Relaxed crystal structures

KLaTe2 (R-3m), relaxed in r2SCAN:
{"group": "R-3m", "cell": {"a": 4.716, "c": 24.474}, "sites": [["K", "3a", 0, 0, 0], ["La", "3b", 0, 0, 0.5], ["Te", "6c", 0, 0, 0.2394]]}

LiLaTe2 (R-3m), relaxed in r2SCAN:
{"group": "R-3m", "cell": {"a": 4.567, "c": 21.333}, "sites": [["Li", "3a", 0, 0, 0], ["La", "3b", 0, 0, 0.5], ["Te", "6c", 0, 0, 0.2538]]}

LiLaTe2 (P3m1), relaxed in r2SCAN:
{"group": "P3m1", "cell": {"a": 4.626, "c": 7.564}, "sites": [["La", "1a", 0, 0, 0], ["Te", "1b", "1/3", "2/3", 0.2579], ["Te", "1c", "2/3", "1/3", 0.774], ["Li", "1c", "2/3", "1/3", 0.4107]]}

NaLaTe2 (P-3m1), relaxed in r2SCAN:
{"group": "P-3m1", "cell": {"a": 4.575, "c": 7.827}, "sites": [["La", "1a", 0, 0, 0], ["Na", "1b", 0, 0, 0.5], ["Te", "2d", "1/3", "2/3", 0.2406]]}

LiLaSe2 (R-3m), relaxed in r2SCAN:
{"group": "R-3m", "cell": {"a": 4.304, "c": 19.544}, "sites": [["Li", "3a", 0, 0, 0], ["La", "3b", 0, 0, 0.5], ["Se", "6c", 0, 0, 0.2531]]}
